Relaxed surfaces of LiNb8O14 (Pmc21)

Miller indices refer to the conventional cell with roughly a = 5.9 Å, b = 10.3 Å, c = 9.3 Å. A slab's termination, or an adsorbate's site, needn't be the most stable one. Unless it was free, the lattice is the bulk crystal's, which may come from another functional.

A (121) slab (6 Li, 48 Nb and 84 O atoms), relaxed in r2SCAN with the first 57 atoms held:
138
Lattice="11.0561 0 0 -4.7748 14.3059 0 0 0 27.2784" pbc="T T F"
O 2.563 14.053 11.401
Li 10.175 2.281 11.5
O -0.287 6.741 11.501
Nb 8.027 4.408 11.68
Nb 1.377 8.073 11.668
O -2.403 9.009 11.847
O 5.523 1.86 11.86
Nb 4.852 9.943 11.989
Nb -1.779 13.591 11.992
O 6.521 11.231 12.134
O 3.67 3.983 12.296
O 8.38 2.466 12.481
O 0.338 9.653 12.515
Nb 2.179 10.653 12.613
O 0.753 4.561 12.701
O 6.267 4.566 12.738
Nb 0.894 14.234 12.685
O -1.557 11.671 12.759
O 3.977 11.685 12.76
Nb 3.66 1.925 12.875
Nb 5.61 12.853 12.91
O 4.422 6.6 13.022
O -3.62 13.718 12.989
Li 6.218 7.585 13.179
O 9.037 5.234 13.37
Nb -1.489 9.756 13.376
O 1.246 12.407 13.5
O 9.47 0.097 13.614
Nb -0.297 6.22 13.574
O 1.565 7.237 13.61
Nb 3.376 8.31 13.669
O 5.204 9.18 13.839
O 1.939 2.156 13.856
Nb 4.646 4.713 13.863
O 6.777 0.693 14.305
O -1.192 7.96 14.257
Nb 8.604 1.679 14.39
Nb -0.582 12.601 14.364
Nb 2.194 0.302 14.545
O -0.831 2.807 14.505
O 4.711 2.844 14.509
O -3.121 9.94 14.54
Nb 0.929 3.869 14.634
O 2.401 9.941 14.554
O 5.906 12.024 14.731
O 2.819 4.826 14.846
O -0.578 10.578 14.976
O 7.628 3.266 15.076
Li 2.26 13.112 15.075
Nb 9.292 4.597 15.244
Nb 4.887 0.932 15.255
O 5.513 5.533 15.422
O -2.392 12.691 15.435
Nb 1.711 6.467 15.565
Nb 6.136 10.115 15.567
O 3.38 7.756 15.709
O 0.53 0.507 15.871
O -2.68 12.42 7.211
O 8.124 2.33 7.504
Li -0.986 11.685 7.61
O 6.012 4.541 7.767
O 5.921 14.295 7.797
O 2.239 1.068 8.32
Nb -3.397 13.577 8.313
Nb 6.442 2.663 8.356
O 8.818 5.181 8.438
O 0.467 12.447 8.399
O 7.35 7.543 8.682
O 3.309 13.016 8.742
Nb 7.016 5.591 8.933
Nb 8.857 3.325 9.015
O 6.339 0.814 9.226
O 3.882 8.119 9.249
O 4.382 2.958 9.321
Nb 4.785 13.911 9.265
Nb 2.675 2.328 9.599
O 7.583 10.058 9.616
O 1.415 3.667 9.75
Nb 1.468 13.084 9.725
O 1.154 8.78 9.862
O 9.314 1.422 9.98
Nb 2.876 9.654 9.989
O 4.804 10.722 9.99
O -2.95 12.906 10.079
O 5.267 5.651 10.166
Nb 6.574 11.481 10.181
Nb 7.617 8.17 10.439
O -1.098 4.114 10.739
O 1.922 11.453 10.701
Nb 7.313 1.754 10.81
O 2.25 6.234 10.873
O 7.904 6.319 10.933
Nb 5.432 3.917 10.972
Nb 0.635 5.157 10.958
Nb 4.005 7.329 10.977
O 5.445 13.31 10.986
O -0.031 13.487 10.962
O 2.634 1.254 11.139
O 5.945 8.245 11.308
O 8.286 6.197 16.118
O 6.478 8.168 16.068
O 0.427 13.233 16.075
Nb -0.895 7.149 16.215
Nb -2.287 10.743 16.241
O 8.733 1.197 16.268
Nb 2.457 9.359 16.313
O 3.215 1.111 16.373
O 0.87 8.233 16.413
Nb 6.82 12.687 16.485
O 1.307 3.076 16.67
Li 3.017 4.176 16.693
O 4.222 10.119 16.746
Nb 6.538 6.342 16.812
O -1.93 8.914 17.016
O 5.936 1.819 17.067
Nb 7.644 3.039 17.075
Nb 1.537 1.138 17.284
O 9.435 3.747 17.259
Nb 0.2 4.871 17.276
O 2.038 5.639 17.352
O 5.1 12.969 17.477
O 1.645 10.655 17.643
O 2.502 13.34 17.612
O 6.69 4.524 17.697
Nb 0.669 12.283 17.781
O -1.093 11.478 17.934
Nb 8.738 0.337 17.992
O -0.673 6.44 18.038
Nb 7.365 8.993 17.952
Nb 5.342 11.132 18.139
O -3.215 13.69 18.16
O 6.343 7.291 18.447
Nb 6.334 0.61 18.492
Li -0.967 9.413 18.619
Nb -3.122 11.606 18.853
O 0.582 13.302 19.339
O -2.662 9.751 19.449
O 6.209 11.621 19.791

A (131) slab (8 Li, 64 Nb and 112 O atoms, net moment 0.1 μB), relaxed in r2SCAN with the first 98 atoms held:
184
Lattice="11.0561 0 0 -1.6342 18.1371 0 0 0 28.9358" pbc="T T F"
O -0.064 10.135 11.644
O 5.45 10.099 11.633
O 7.847 14.618 11.628
O 0.836 1.009 11.671
O 6.359 0.996 11.668
O 8.664 5.58 11.673
Nb -1.399 15.658 11.898
Nb 4.793 17.134 11.896
Nb 2.469 2.125 12.049
Nb 0.112 8.113 11.998
Nb 7.21 11.115 11.968
Nb 8.809 3.524 12.1
O 0.429 16.478 12.235
O 4.296 2.957 12.297
O 2.853 10.436 12.283
O 0.464 6.052 12.4
O 9.101 12.011 12.365
O 5.089 15.2 12.405
O 9.161 1.572 12.539
O 6.811 7.575 12.518
Nb 6.801 5.444 12.681
Nb 4.517 11.708 12.709
O 1.555 3.506 13.045
O 3.894 8.062 13.03
O 9.408 8.06 13.067
O 0.738 12.591 13.069
O 3.16 17.085 13.073
O 8.682 17.083 13.086
Nb 7.334 1.592 13.425
Nb 7.992 13.479 13.393
O 5.704 17.625 13.626
O 2.765 0.953 13.671
O 5.08 5.477 13.688
O 7.562 9.997 13.746
O 9.918 3.954 13.839
O 1.122 8.59 13.818
O 9.661 14.713 13.789
O 3.479 13.091 13.85
Nb 5.334 3.523 13.998
Nb 0.688 4.903 14.117
Li 9.358 10.932 14.094
Nb 5.319 14.052 14.144
Nb 1.361 17.054 14.115
Li 10.175 1.952 14.223
Nb 7.787 7.982 14.199
Nb 2.843 9.517 14.212
O 4.706 10.506 14.448
O 5.523 1.468 14.493
O 2.309 5.987 14.453
O 7.852 6.023 14.464
O 1.584 15.022 14.488
O 7.118 15.035 14.491
Nb 6.516 11.547 14.718
Nb 1.652 13.022 14.715
Nb 8.027 4.001 14.818
Nb 4.07 7.003 14.788
Nb 8.75 16.151 14.869
Nb 4.034 17.549 14.92
O -0.287 6.324 15.102
O 8.344 12.366 15.055
O -0.479 16.982 15.117
O 8.38 1.94 15.22
O 5.96 7.899 15.185
O 1.948 11.088 15.224
O 3.67 3.463 15.338
O 4.387 15.597 15.359
Nb 3.66 1.332 15.501
Nb 1.377 7.596 15.529
O 0.753 3.95 15.85
O 6.267 3.948 15.887
O 8.653 8.479 15.889
O 0.019 12.973 15.893
O 5.542 12.971 15.906
O 7.836 17.531 15.865
Nb 4.852 9.367 16.213
Nb 2.559 15.617 16.245
O 2.563 13.513 16.445
O 1.939 1.365 16.508
O 9.047 14.979 16.491
O 9.037 4.478 16.638
O 4.422 5.885 16.566
O 6.521 10.601 16.608
O 0.338 8.979 16.67
O 5.143 17.979 16.659
Nb 0.56 17.549 16.818
Nb 8.604 0.792 16.937
Li 6.218 6.82 16.914
Nb 9.277 12.942 16.934
Nb 4.646 3.87 17.019
Nb -0.297 5.405 17.032
Nb 2.179 9.94 16.964
Li 5.401 15.977 17.043
O 4.711 1.911 17.284
O 10.225 1.875 17.272
O 1.565 6.394 17.268
O 3.977 10.923 17.311
O 9.499 10.91 17.307
O 0.748 15.493 17.313
O 0.202 6.967 7.477
O 10.113 2.014 7.704
O -1.183 16.927 7.651
O 5.366 5.809 7.996
Nb 10.278 0.038 8.331
O 9.23 9.018 8.257
O 7.186 17.04 8.267
Nb 9.599 7.067 8.411
O 8.687 14.471 8.646
Nb 7.222 13.316 8.738
O 9.536 4.993 8.773
O 0.939 9.463 9.006
Nb 9.54 3.076 9.183
Nb 1.025 7.469 9.186
Nb -0.742 15.712 9.168
Li 2.863 16.014 9.249
O 5.928 14.494 9.258
O 7.578 7.112 9.4
O 1.082 16.389 9.418
Nb 5.787 6.486 9.51
Nb -0.797 9.817 9.612
O -0.563 11.776 9.647
O 9.641 1.173 9.892
O 1.363 5.639 9.88
Nb 7.573 15.959 9.945
O 4.545 7.876 9.967
O 7.873 3.121 10.191
O 7.132 12.139 10.185
O 4.055 16.732 10.314
O 2.98 1.339 10.427
Nb -0.497 5.682 10.59
O 10.574 3.512 10.719
Nb 0.316 17.663 10.745
O 5.803 5.065 10.842
O 8.413 9.606 10.798
O -0.454 14.107 10.818
O 4.281 12.685 11.016
O 2.049 8.043 11.082
O 6.678 17.22 11.125
Nb 8.55 7.739 11.191
Nb 6.144 3.003 11.346
Nb 8.537 18.122 11.345
Nb 3.805 8.976 11.427
Nb 5.897 13.637 11.41
Li 2.215 6.082 11.516
Nb -0.3 12.221 11.487
Nb 9.688 8.895 17.43
Nb 0.848 2.9 17.567
Nb 3.358 7.521 17.607
Nb 5.636 11.999 17.57
O 7.437 12.972 17.554
Nb 3.301 17.967 17.585
O 5.199 8.215 17.798
Nb 0.787 13.476 17.827
O 3.656 16.084 17.93
O 9.818 7.012 18.006
O 2.903 3.789 18.097
O -1.308 17.565 18.05
O 7.687 1.935 18.162
O 1.102 11.474 18.282
Nb -1.332 15.376 18.304
Nb 9.037 3.35 18.505
O 2.482 8.913 18.611
O 1.56 17.965 18.729
O 7.847 15.381 19.008
Nb 1.721 5.284 19.056
Nb -0.693 11.278 19.137
O 8.542 4.945 19.306
O 9.649 9.402 19.282
O 5.924 12.518 19.369
Nb 7.777 13.538 19.511
Nb -0.163 17.891 19.494
Li 2.919 2.727 19.737
O 1.525 13.845 19.718
O 1.259 1.647 19.779
Nb 10.218 5.993 19.886
O 0.871 6.751 20.027
O 9.656 2.487 20.076
Li 1.86 12.003 20.074
O -0.395 16.074 20.161
Nb -0.31 13.924 20.342
Nb 0.222 3.477 20.569
O 2.074 4.121 20.657
O -0.025 11.92 20.78
O 8.792 13.649 21.045
O 10.345 4.856 21.49

A (120) slab (6 Li, 48 Nb and 84 O atoms, net moment 1.3 μB), relaxed in r2SCAN with the first 58 atoms held:
138
Lattice="9.3549 0 0 0 15.6241 0 0 0 28.3604" pbc="T T F"
Nb 3.459 5.603 11.804
Nb 1.15 13.411 11.812
O 7.101 5.627 11.933
O 6.994 13.419 12.014
O 9.337 3.896 12.235
O 9.349 11.7 12.226
O 4.672 3.924 12.266
O 4.659 11.728 12.257
O 2.317 2.205 12.478
O 2.423 9.997 12.559
Nb 5.827 2.213 12.68
Nb 8.137 10.021 12.688
Nb 3.54 0.549 12.877
Nb 1.098 8.361 12.877
O 7.116 0.682 13.03
O 6.969 8.425 12.95
O 4.631 6.7 13.233
O 9.309 6.681 13.211
O 0.057 14.512 13.22
O 4.735 14.506 13.213
Nb 8.312 4.996 13.498
Nb 5.74 12.779 13.465
O 2.482 5.122 13.643
O 2.139 12.905 13.61
Nb 3.459 3.234 13.866
O 7.101 3.359 13.907
Nb 1.15 11.054 13.862
O 6.994 11.254 13.899
Li 3.637 9.444 14.121
Li 8.314 1.735 14.239
Nb 5.827 0.125 14.498
O 2.423 7.82 14.453
Nb 8.137 7.945 14.494
O 2.317 15.55 14.461
O 7.16 6.057 14.717
O 6.816 13.898 14.75
Nb 3.635 6.183 14.862
Nb 1.062 14.024 14.895
O 4.631 4.498 15.15
O 9.309 4.479 15.127
O 0.057 12.298 15.148
O 4.735 12.291 15.14
O 2.438 10.497 15.331
O 2.292 2.754 15.41
Nb 5.775 2.818 15.484
Nb 8.218 10.63 15.483
Nb 3.459 1.159 15.673
Nb 1.15 8.966 15.68
O 7.101 1.182 15.802
O 6.994 8.975 15.883
O 4.659 7.283 16.126
O 9.349 7.256 16.094
O 4.672 15.103 16.135
O 9.337 15.076 16.104
O 2.317 13.384 16.347
O 2.423 5.553 16.427
Nb 5.827 13.393 16.549
Nb 8.137 5.576 16.556
O 4.78 5.384 7.402
O 9.071 13.903 7.812
O 6.528 0.726 8.157
O 4.83 8.228 8.549
Nb 5.781 6.495 8.639
O 2.375 6.509 8.835
Nb 7.666 14.722 8.771
Nb 3.677 4.949 8.91
O 2.17 14.521 8.852
Nb 0.875 12.881 9.086
O 7.178 5.162 9.196
O 6.758 13.101 9.185
O 4.775 3.193 9.302
O 9.109 11.142 9.271
O 1.287 1.992 9.447
O 2.751 9.773 9.6
Nb 5.856 1.602 9.705
Nb 3.367 7.845 9.696
O 7.19 7.817 9.896
Nb 8.148 9.493 9.912
Nb 1.205 0.087 9.966
Li 3.479 13.901 10.164
Li 8.272 6.146 10.368
O 6.81 15.599 10.439
O 2.411 12.265 10.481
O 2.299 4.316 10.592
Nb 5.881 4.582 10.565
Nb 8.018 12.472 10.59
O 6.951 2.684 10.792
O 6.956 10.587 10.862
Nb 3.53 10.557 11.14
O 4.656 1.153 11.232
Nb 1.135 2.855 11.168
O 0.031 8.944 11.249
O 4.615 8.957 11.282
O 2.395 14.979 11.448
O 0.123 1.14 11.524
O 2.365 7.204 11.475
Nb 5.721 7.244 11.609
Nb 8.3 15.101 11.617
Nb 3.623 11.702 16.744
Nb 1.044 3.936 16.752
O 4.801 10.039 16.836
O 7.042 3.975 16.885
O 7.073 11.825 16.913
O 4.708 2.235 17.111
O 9.292 2.223 17.079
O 9.334 10.026 17.129
Nb 8.208 0.622 17.221
Nb 5.813 8.324 17.192
O 2.278 0.593 17.498
O 2.273 8.495 17.569
Nb 1.204 6.598 17.795
O 6.977 6.864 17.768
Nb 3.34 14.332 17.771
O 2.132 11.204 17.922
O 7.088 14.538 17.88
Li 3.595 5.033 17.993
Li 8.156 12.903 18.197
Nb 3.471 1.687 18.448
Nb 5.882 11.092 18.395
O 2.513 3.362 18.465
Nb 8.044 3.334 18.665
Nb 1.178 9.577 18.655
O 7.428 1.407 18.76
O 5.964 9.188 18.914
O 4.431 0.038 19.089
O 0.098 7.986 19.058
O 2.5 6.018 19.164
O 2.08 13.702 19.175
Nb 5.553 13.923 19.275
O 7.053 4.671 19.526
Nb 8.354 6.23 19.451
O 6.848 12.282 19.509
Nb 2.989 12.081 19.589
Nb 1.104 4.684 19.721
O 0.153 2.952 19.812
O 1.85 10.454 20.203
O 4.393 12.9 20.549
O 0.103 5.796 20.958

A (131) slab (8 Li, 64 Nb and 112 O atoms, net moment 1.9 μB), relaxed in r2SCAN with the first 80 atoms held:
184
Lattice="11.0561 0 0 -1.6342 18.1371 0 0 0 27.3199" pbc="T T F"
O 10.479 3.599 11.47
O 5.906 5.065 11.516
O 8.22 9.589 11.533
O 3.38 0.688 11.633
O -0.353 14.109 11.591
O 2.002 8.066 11.684
O 4.263 12.701 11.663
O 6.619 17.203 11.695
Nb 8.475 7.635 11.843
Li 1.443 15.044 11.939
Nb 10.094 0.027 11.989
Nb 6.136 3.029 11.959
Nb 3.829 9.015 11.962
Nb -0.129 12.094 12.044
Li 2.26 6.064 12.068
Nb 5.984 13.629 12.057
O 0.836 1.009 12.336
O 6.359 0.996 12.332
O 8.664 5.58 12.338
O -0.064 10.135 12.309
O 5.45 10.099 12.297
O 7.847 14.618 12.293
Nb 7.21 11.115 12.633
Nb -1.399 15.658 12.562
Nb 4.793 17.134 12.56
Nb 2.469 2.125 12.714
Nb 0.112 8.113 12.663
Nb 8.809 3.524 12.765
O 2.853 10.436 12.947
O 0.429 16.478 12.9
O 4.296 2.957 12.961
O 9.101 12.011 13.03
O 0.464 6.052 13.065
O 5.089 15.2 13.069
O 9.161 1.572 13.204
O 6.811 7.575 13.183
Nb 6.801 5.444 13.346
Nb 4.517 11.708 13.374
O 1.555 3.506 13.709
O 3.894 8.062 13.694
O 9.408 8.06 13.732
O 0.738 12.591 13.733
O 3.16 17.085 13.737
O 8.682 17.083 13.751
Nb 7.334 1.592 14.09
Nb 7.992 13.479 14.057
O 2.765 0.953 14.335
O 5.704 17.625 14.29
O 5.08 5.477 14.352
O 7.562 9.997 14.411
O 9.918 3.954 14.504
O 1.122 8.59 14.483
O 3.479 13.091 14.515
O 9.661 14.713 14.453
Nb 5.334 3.523 14.662
Nb 0.688 4.903 14.782
Li 9.358 10.932 14.759
Nb 5.319 14.052 14.809
Nb 1.361 17.054 14.779
Li 10.175 1.952 14.888
Nb 7.787 7.982 14.863
Nb 2.843 9.517 14.877
O 2.309 5.987 15.117
O 7.852 6.023 15.129
O 4.706 10.506 15.113
O 5.523 1.468 15.157
O 1.584 15.022 15.152
O 7.118 15.035 15.156
Nb 6.516 11.547 15.382
Nb 1.652 13.022 15.38
Nb 8.027 4.001 15.483
Nb 4.07 7.003 15.453
Nb 8.75 16.151 15.534
Nb 4.034 17.549 15.585
O 8.344 12.366 15.72
O -0.287 6.324 15.767
O 5.96 7.899 15.85
O -0.479 16.982 15.781
O 8.38 1.94 15.885
O 1.948 11.088 15.889
O 5.186 2.711 6.995
Li 6.925 2.005 7.295
O 3.149 15.596 7.54
O 2.752 4.507 7.948
Nb 2.178 13.954 7.993
O 8.362 2.645 8.201
O 0.126 7.11 8.21
O -0.858 16.352 8.158
Nb 4.475 3.663 8.287
O 0.413 13.445 8.389
O 0.172 3.118 8.646
O 5.375 5.393 8.641
O 9.073 9.093 8.755
O 7.446 16.95 8.847
O 5.255 12.169 8.867
O 2.746 18.127 8.887
Nb 9.455 7.168 9.1
Nb 9.194 17.752 9.179
Nb 0.761 11.583 9.267
O 1.655 0.641 9.426
Nb 1.626 3.9 9.35
O 0.809 9.692 9.388
Nb 6.757 13.24 9.391
O 8.458 14.22 9.37
Nb 2.863 16.207 9.353
O 9.468 5.082 9.541
Nb 9.368 3.011 9.627
O 3.158 14.137 9.672
Nb -0.789 15.246 9.716
Nb 3.417 1.32 9.78
O 4.96 2.705 9.916
Nb 0.92 7.668 9.885
Nb 3.361 12.086 9.894
O 7.434 7.176 9.987
Li 5.698 10.529 10.08
O 5.869 14.7 10.094
O 9.859 1.219 10.236
Nb 5.804 6.35 10.163
O 1.151 16.087 10.227
O 3.775 10.219 10.281
O -1.009 11.734 10.256
O 1.367 5.59 10.352
Nb 9.923 9.52 10.439
Nb 7.664 15.938 10.47
O 4.529 7.547 10.689
O 2.31 2.969 10.906
O 7.884 3.119 10.934
O 7.03 12.083 10.884
O 3.916 16.556 10.928
O 1.615 12.142 10.991
Nb 0.017 17.593 11.235
Nb 10.451 5.702 11.255
O 3.517 3.434 15.921
O 4.418 15.615 16.015
Nb 3.645 1.246 16.183
Nb 1.436 7.584 16.194
O -0.021 13.039 16.509
O 6.305 3.922 16.572
O 0.86 4.087 16.555
O 8.509 8.533 16.608
O 5.531 13.039 16.559
O 7.932 17.421 16.835
Nb 4.846 9.321 16.955
Nb 2.591 15.642 16.961
O 8.999 14.916 17.087
O 1.926 1.312 17.217
O 2.494 13.468 17.184
O 0.334 9.003 17.317
Nb 8.557 0.737 17.409
O 10.458 1.844 17.369
Nb 4.542 3.836 17.401
O 4.415 5.794 17.392
O 6.526 10.561 17.352
O 5.208 18.042 17.384
O 9.107 4.495 17.459
Nb 9.051 13.062 17.514
Li 6.16 6.892 17.557
Nb 0.59 17.452 17.56
Nb -0.249 5.701 17.675
Nb 2.25 9.942 17.681
O 9.575 10.985 17.693
Li 5.309 15.887 17.735
O 4.002 10.927 17.936
O 4.697 1.976 17.966
Nb 0.945 2.888 18.009
O 1.514 6.378 18.024
Nb 9.67 8.903 18.05
O 0.772 15.464 18.148
Nb 0.767 13.558 18.224
Nb 3.299 7.475 18.3
Nb 5.614 12.093 18.303
Nb 3.142 17.983 18.345
O 5.159 8.158 18.515
O 7.5 12.865 18.502
O 9.797 7.02 18.58
O 3.651 16.089 18.609
Nb 9.568 3.084 18.663
O 1.094 11.653 18.933
O 8.635 1.353 19.185
O 2.385 8.837 19.3
O 1.465 17.97 19.263
Nb -0.722 11.369 19.452
O 9.5 9.588 19.81
O 5.158 12.581 19.89
